Relaxed point defects in Mn3FeSi4 (R3)

Each is one defect in a periodic cell, named by the atoms that it adds and removes. Nearby atoms may have rearranged, and its site needn't be the most stable one. Unless it was free, the lattice is the bulk crystal's, which may come from another functional.

Rh in place of one Mn atom (Fe9Mn26RhSi36, net moment 63.1 μB), relaxed in r2SCAN:
72
Lattice="3.2105 -5.5607 7.794 -6.421 0 7.794 -3.2105 -5.5607 -7.794" pbc="T T T"
Si -3.208 -5.564 -6.023
Fe -3.206 -5.563 -3.773
Mn -1.573 -7.548 -2.643
Mn -5.713 -5.988 -2.593
Mn -2.323 -3.178 -2.571
Si -3.806 -7.063 -1.889
Si -1.597 -5.333 -1.878
Si -4.215 -4.295 -1.844
Rh -2.315 -6.899 -0.007
Mn -4.83 -5.633 0.02
Mn -2.518 -4.074 0.003
Si -1.562 -9.047 0.772
Si -4.242 -8.014 0.759
Si -7.031 -5.205 0.757
Si -0.596 -5.183 0.752
Si -4.836 -3.461 0.751
Si -0.989 -2.424 0.758
Fe -6.429 -7.42 1.423
Fe -3.209 -1.846 1.423
Fe 0.035 -7.415 1.469
Si -3.214 -5.519 1.773
Mn -2.317 -10.587 2.598
Mn -4.797 -9.386 2.599
Mn -2.499 -7.865 2.629
Mn -5.523 -5.029 2.591
Mn 0.888 -5.045 2.6
Mn -8.017 -3.817 2.604
Mn -1.592 -3.82 2.591
Mn -5.721 -2.274 2.609
Mn 0.702 -2.275 2.597
Si -4.828 -7.195 3.346
Si -7.407 -6.152 3.334
Si -3.808 -3.341 3.348
Si -1.621 -1.626 3.344
Si -0.595 -8.913 3.376
Si -1.002 -6.149 3.356
Fe -3.219 -5.56 4.019
Si -0.007 -3.714 4.345
Si -3.223 -9.286 4.385
Si -6.417 -3.71 4.374
Mn -5.541 -8.738 5.195
Mn -1.602 -7.529 5.2
Mn -5.724 -5.992 5.193
Mn 0.692 -5.967 5.2
Mn -2.323 -3.179 5.195
Mn -4.803 -1.968 5.201
Si -4.825 -10.896 5.943
Si -3.815 -7.055 5.95
Si -1.638 -5.339 5.944
Si -4.211 -4.3 5.945
Si 2.223 -4.304 5.952
Si -7.025 -1.493 5.953
Fe -3.221 -9.265 6.633
Fe -6.424 -3.706 6.626
Fe -0.019 -3.717 6.576
Si -6.382 -7.412 6.983
Si -0.007 -7.385 6.968
Si -3.205 -1.849 6.97
Mn -5.715 -9.688 7.793
Mn -2.322 -6.874 7.797
Mn -4.799 -5.668 7.798
Mn 1.622 -5.663 7.799
Mn -2.524 -4.135 7.793
Mn -5.525 -1.323 7.793
Si -0.598 -5.187 8.539
Si -4.832 -3.482 8.545
Si -4.197 -8.004 8.553
Si -3.211 -5.564 9.573
Si -0.989 -6.148 11.147
Si -3.806 -3.361 11.125
Si -4.82 -7.194 11.17
Fe -3.208 -5.567 11.82

Rh in place of one Fe atom (Fe8Mn27RhSi36, net moment 64 μB), relaxed in r2SCAN:
72
Lattice="3.2105 -5.5607 7.794 -6.421 0 7.794 -3.2105 -5.5607 -7.794" pbc="T T T"
Si -3.21 -5.561 -6.076
Rh -3.21 -5.561 -3.745
Mn -1.572 -7.55 -2.581
Mn -5.752 -5.985 -2.581
Mn -2.307 -3.147 -2.581
Si -3.833 -7.074 -1.794
Si -1.589 -5.343 -1.794
Si -4.21 -4.266 -1.794
Mn -2.312 -6.885 0.015
Mn -4.807 -5.676 0.015
Mn -2.513 -4.121 0.015
Si -1.614 -9.044 0.747
Si -7.025 -5.202 0.747
Si -0.993 -2.436 0.747
Si -4.2 -8.006 0.756
Si -0.598 -5.195 0.756
Si -4.833 -3.481 0.756
Fe -6.418 -7.42 1.425
Fe 0.003 -7.409 1.425
Fe -3.217 -1.853 1.425
Si -3.21 -5.561 1.776
Mn -2.348 -10.585 2.584
Mn -4.8 -9.385 2.594
Mn -2.51 -7.835 2.597
Mn -5.53 -5.03 2.597
Mn 0.896 -5.025 2.594
Mn -7.993 -3.796 2.584
Mn -1.591 -3.817 2.597
Mn -5.728 -2.273 2.594
Mn 0.709 -2.302 2.584
Si -4.821 -7.19 3.348
Si -0.994 -6.14 3.348
Si -3.817 -3.352 3.348
Si -0.584 -8.848 3.352
Si -7.371 -6.192 3.352
Si -1.677 -1.642 3.352
Fe -3.21 -5.561 4.025
Si -3.212 -9.264 4.368
Si -6.417 -3.708 4.368
Si -0.003 -3.71 4.368
Mn -5.529 -8.735 5.195
Mn -1.591 -7.523 5.199
Mn -5.72 -5.982 5.199
Mn 0.698 -5.982 5.195
Mn -2.321 -3.177 5.199
Mn -4.8 -1.966 5.195
Si -4.84 -10.895 5.944
Si -3.809 -7.055 5.948
Si -1.617 -5.332 5.948
Si -4.205 -4.295 5.948
Si 2.223 -4.305 5.944
Si -7.015 -1.483 5.944
Fe -3.214 -9.27 6.616
Fe -6.421 -3.703 6.616
Fe 0.003 -3.709 6.616
Si -6.41 -7.416 6.974
Si -0.004 -7.404 6.974
Si -3.218 -1.863 6.974
Mn -5.717 -9.683 7.783
Mn -2.319 -6.882 7.792
Mn -4.801 -5.672 7.792
Mn 1.613 -5.67 7.783
Mn -2.512 -4.128 7.792
Mn -5.527 -1.329 7.783
Si -4.203 -8 8.533
Si -0.602 -5.201 8.533
Si -4.827 -3.482 8.533
Si -3.21 -5.561 9.561
Si -4.827 -7.175 11.137
Si -1.004 -6.153 11.137
Si -3.801 -3.354 11.137
Fe -3.21 -5.561 11.812

Rh in place of one Si atom (Fe9Mn27RhSi35, net moment 69.5 μB), relaxed in r2SCAN:
72
Lattice="3.2105 -5.5607 7.794 -6.421 0 7.794 -3.2105 -5.5607 -7.794" pbc="T T T"
Si -3.254 -5.481 -5.962
Fe -3.151 -5.697 -3.711
Mn -1.598 -7.535 -2.588
Mn -5.715 -5.988 -2.608
Mn -2.171 -3.16 -2.51
Si -4.182 -4.26 -1.947
Si -3.818 -7.097 -1.832
Si -1.575 -5.352 -1.824
Mn -2.312 -6.891 0.008
Mn -4.8 -5.656 -0.047
Mn -2.522 -4.1 -0.016
Si -4.238 -8.004 0.714
Si -6.993 -5.212 0.715
Si -0.609 -5.168 0.747
Si -4.841 -3.472 0.73
Si -0.999 -2.424 0.756
Si -1.582 -9.039 0.874
Fe -6.44 -7.424 1.413
Fe 0.014 -7.354 1.37
Fe -3.217 -1.859 1.428
Si -3.232 -5.497 1.735
Mn -2.675 -7.722 2.54
Mn -2.366 -10.646 2.583
Mn -4.811 -9.386 2.605
Mn -5.514 -5.028 2.573
Mn 0.883 -5.034 2.611
Mn -7.91 -3.88 2.57
Mn -1.584 -3.835 2.605
Mn -5.738 -2.277 2.601
Mn 0.687 -2.27 2.608
Si -4.894 -7.185 3.348
Si -0.972 -6.245 3.334
Si -3.81 -3.337 3.342
Si -1.613 -1.644 3.344
Rh -0.625 -8.899 3.38
Si -7.376 -6.177 3.351
Fe -3.211 -5.568 4.003
Si -3.118 -9.241 4.328
Si -6.354 -3.745 4.375
Si -0.004 -3.719 4.384
Mn -5.505 -8.747 5.195
Mn -5.704 -5.993 5.205
Mn 0.711 -5.989 5.207
Mn -2.327 -3.186 5.198
Mn -4.795 -1.974 5.208
Mn -1.638 -7.488 5.259
Si -4.823 -10.903 5.941
Si -4.202 -4.302 5.944
Si -3.829 -7.054 5.963
Si -1.614 -5.31 5.953
Si 2.221 -4.28 5.96
Si -6.982 -1.44 5.981
Fe -3.217 -9.277 6.59
Fe -6.401 -3.689 6.626
Fe 0.008 -3.726 6.634
Si -6.428 -7.423 6.943
Si -0.009 -7.399 6.98
Si -3.215 -1.853 6.964
Mn -5.71 -9.687 7.801
Mn -2.319 -6.869 7.8
Mn -4.812 -5.669 7.797
Mn 1.613 -5.65 7.808
Mn -2.535 -4.122 7.802
Mn -5.527 -1.293 7.838
Si -4.199 -7.994 8.535
Si -0.618 -5.196 8.535
Si -4.846 -3.473 8.547
Si -3.227 -5.565 9.571
Si -4.906 -7.231 11.125
Si -3.824 -3.359 11.147
Si -1.027 -6.16 11.151
Fe -3.229 -5.566 11.818
